Relaxed structures from a DFT study of a single Ir adatom at an A step (with a square microfacet), with Sb in every second site of its edge, of Ir(111)

They can include metastable forms and reference structures, such as a clean host or a free molecule. Learned potentials proposed many of the starting structures, and made any amorphous part.

A clean slab (Ir78Sb2), relaxed in r2SCAN+rVV10 with the first 40 atoms held:
80
Lattice="10.8442 0 0 0 11.1779 0 0 0 24.3" pbc="T T F"
Ir 0 1.315 2
Ir 2.711 1.315 2
Ir 5.422 1.315 2
Ir 8.133 1.315 2
Ir 1.356 10.192 2.465
Ir 4.067 10.192 2.465
Ir 6.778 10.192 2.465
Ir 9.489 10.192 2.465
Ir 0 7.89 2.93
Ir 2.711 7.89 2.93
Ir 5.422 7.89 2.93
Ir 8.133 7.89 2.93
Ir 1.356 5.589 3.395
Ir 4.067 5.589 3.395
Ir 6.778 5.589 3.395
Ir 9.489 5.589 3.395
Ir 0 3.288 3.86
Ir 2.711 3.288 3.86
Ir 5.422 3.288 3.86
Ir 8.133 3.288 3.86
Ir 1.356 0.986 4.325
Ir 4.067 0.986 4.325
Ir 6.778 0.986 4.325
Ir 9.489 0.986 4.325
Ir 0 9.863 4.79
Ir 2.711 9.863 4.79
Ir 5.422 9.863 4.79
Ir 8.133 9.863 4.79
Ir 1.356 7.562 5.255
Ir 4.067 7.562 5.255
Ir 6.778 7.562 5.255
Ir 9.489 7.562 5.255
Ir 0 5.26 5.719
Ir 2.711 5.26 5.719
Ir 5.422 5.26 5.719
Ir 8.133 5.26 5.719
Ir 1.356 2.959 6.184
Ir 4.067 2.959 6.184
Ir 6.778 2.959 6.184
Ir 9.489 2.959 6.184
Ir -0.001 0.667 6.638
Ir 2.712 0.667 6.638
Ir 5.421 0.667 6.638
Ir 8.134 0.667 6.638
Ir 4.067 9.547 7.069
Ir 9.489 9.547 7.069
Ir 1.356 9.554 7.067
Ir 6.778 9.554 7.067
Ir 2.712 7.264 7.551
Ir 5.421 7.264 7.551
Ir 8.134 7.264 7.551
Ir 10.843 7.264 7.551
Ir 1.356 4.944 7.986
Ir 6.778 4.944 7.986
Ir 4.067 4.952 8.002
Ir 9.489 4.952 8.002
Ir 0.002 2.619 8.471
Ir 2.709 2.619 8.471
Ir 5.424 2.619 8.471
Ir 8.131 2.619 8.471
Ir 1.356 0.316 9.035
Ir 4.067 0.306 8.993
Ir 6.778 0.316 9.035
Ir 9.489 0.306 8.993
Ir 0.013 9.218 9.355
Ir 2.698 9.218 9.355
Ir 5.435 9.218 9.355
Ir 8.12 9.218 9.355
Ir 1.356 6.913 9.829
Ir 4.067 6.92 9.837
Ir 6.778 6.913 9.829
Ir 9.489 6.92 9.837
Ir 0.009 4.693 10.267
Ir 2.702 4.693 10.267
Ir 5.431 4.693 10.267
Ir 8.124 4.693 10.267
Ir 1.356 2.429 10.719
Ir 6.778 2.429 10.719
Sb 4.067 2.208 10.995
Sb 9.489 2.208 10.995

A clean slab (Ir78Sb2), relaxed in PBEsol with the first 40 atoms held:
80
Lattice="10.834 0 0 0 11.1674 0 0 0 24.2772" pbc="T T F"
Ir 0 1.314 1.998
Ir 2.708 1.314 1.998
Ir 5.417 1.314 1.998
Ir 8.125 1.314 1.998
Ir 1.354 10.182 2.463
Ir 4.063 10.182 2.463
Ir 6.771 10.182 2.463
Ir 9.48 10.182 2.463
Ir 0 7.883 2.927
Ir 2.708 7.883 2.927
Ir 5.417 7.883 2.927
Ir 8.125 7.883 2.927
Ir 1.354 5.584 3.392
Ir 4.063 5.584 3.392
Ir 6.771 5.584 3.392
Ir 9.48 5.584 3.392
Ir 0 3.284 3.856
Ir 2.708 3.284 3.856
Ir 5.417 3.284 3.856
Ir 8.125 3.284 3.856
Ir 1.354 0.985 4.321
Ir 4.063 0.985 4.321
Ir 6.771 0.985 4.321
Ir 9.48 0.985 4.321
Ir 0 9.854 4.785
Ir 2.708 9.854 4.785
Ir 5.417 9.854 4.785
Ir 8.125 9.854 4.785
Ir 1.354 7.554 5.25
Ir 4.063 7.554 5.25
Ir 6.771 7.554 5.25
Ir 9.48 7.554 5.25
Ir 0 5.255 5.714
Ir 2.708 5.255 5.714
Ir 5.417 5.255 5.714
Ir 8.125 5.255 5.714
Ir 1.354 2.956 6.179
Ir 4.063 2.956 6.179
Ir 6.771 2.956 6.179
Ir 9.48 2.956 6.179
Ir 0 0.666 6.632
Ir 2.709 0.666 6.632
Ir 5.417 0.666 6.632
Ir 8.126 0.666 6.632
Ir 1.354 9.544 7.063
Ir 4.063 9.538 7.065
Ir 6.771 9.544 7.063
Ir 9.48 9.538 7.065
Ir -0.001 7.255 7.542
Ir 2.709 7.255 7.542
Ir 5.416 7.255 7.542
Ir 8.126 7.255 7.542
Ir 1.354 4.939 7.98
Ir 4.063 4.946 7.996
Ir 6.771 4.939 7.98
Ir 9.48 4.946 7.996
Ir 0.002 2.619 8.462
Ir 2.707 2.619 8.462
Ir 5.419 2.619 8.462
Ir 8.124 2.619 8.462
Ir 1.354 0.319 9.022
Ir 4.063 0.305 8.976
Ir 6.771 0.319 9.022
Ir 9.48 0.305 8.976
Ir 0.012 9.208 9.347
Ir 2.697 9.208 9.347
Ir 5.429 9.208 9.347
Ir 8.114 9.208 9.347
Ir 1.354 6.91 9.817
Ir 4.063 6.916 9.825
Ir 6.771 6.91 9.817
Ir 9.48 6.916 9.825
Ir 0.009 4.691 10.257
Ir 2.699 4.691 10.257
Ir 5.426 4.691 10.257
Ir 8.116 4.691 10.257
Ir 1.354 2.43 10.706
Ir 6.771 2.43 10.706
Sb 4.063 2.216 10.986
Sb 9.48 2.216 10.986

A clean slab (Ir78Sb2), relaxed in RPBE with the first 40 atoms held:
80
Lattice="10.9924 0 0 0 11.3307 0 0 0 24.6322" pbc="T T F"
Ir 0 1.333 2.027
Ir 2.748 1.333 2.027
Ir 5.496 1.333 2.027
Ir 8.244 1.333 2.027
Ir 1.374 10.331 2.499
Ir 4.122 10.331 2.499
Ir 6.87 10.331 2.499
Ir 9.618 10.331 2.499
Ir 0 7.998 2.97
Ir 2.748 7.998 2.97
Ir 5.496 7.998 2.97
Ir 8.244 7.998 2.97
Ir 1.374 5.665 3.441
Ir 4.122 5.665 3.441
Ir 6.87 5.665 3.441
Ir 9.618 5.665 3.441
Ir 0 3.333 3.913
Ir 2.748 3.333 3.913
Ir 5.496 3.333 3.913
Ir 8.244 3.333 3.913
Ir 1.374 1 4.384
Ir 4.122 1 4.384
Ir 6.87 1 4.384
Ir 9.618 1 4.384
Ir 0 9.998 4.855
Ir 2.748 9.998 4.855
Ir 5.496 9.998 4.855
Ir 8.244 9.998 4.855
Ir 1.374 7.665 5.326
Ir 4.122 7.665 5.326
Ir 6.87 7.665 5.326
Ir 9.618 7.665 5.326
Ir 0 5.332 5.798
Ir 2.748 5.332 5.798
Ir 5.496 5.332 5.798
Ir 8.244 5.332 5.798
Ir 1.374 2.999 6.269
Ir 4.122 2.999 6.269
Ir 6.87 2.999 6.269
Ir 9.618 2.999 6.269
Ir -0.001 0.677 6.725
Ir 2.749 0.677 6.725
Ir 5.496 0.677 6.725
Ir 8.245 0.677 6.725
Ir 1.374 9.685 7.16
Ir 4.122 9.678 7.162
Ir 6.87 9.685 7.16
Ir 9.618 9.678 7.162
Ir 2.749 7.363 7.649
Ir 5.495 7.363 7.649
Ir 8.245 7.363 7.649
Ir 10.991 7.363 7.649
Ir 1.374 5.011 8.092
Ir 4.122 5.018 8.108
Ir 6.87 5.011 8.092
Ir 9.618 5.018 8.108
Ir 0.002 2.654 8.584
Ir 2.746 2.654 8.584
Ir 5.498 2.654 8.584
Ir 8.242 2.654 8.584
Ir 4.122 0.309 9.11
Ir 9.618 0.309 9.11
Ir 1.374 0.321 9.153
Ir 6.87 0.321 9.153
Ir 0.013 9.345 9.478
Ir 2.735 9.345 9.478
Ir 5.509 9.345 9.478
Ir 8.232 9.345 9.478
Ir 1.374 7.012 9.958
Ir 4.122 7.017 9.967
Ir 6.87 7.012 9.958
Ir 9.618 7.017 9.967
Ir 0.01 4.765 10.405
Ir 2.738 4.765 10.405
Ir 5.506 4.765 10.405
Ir 8.234 4.765 10.405
Ir 1.374 2.472 10.863
Ir 6.87 2.472 10.863
Sb 4.122 2.242 11.156
Sb 9.618 2.242 11.156
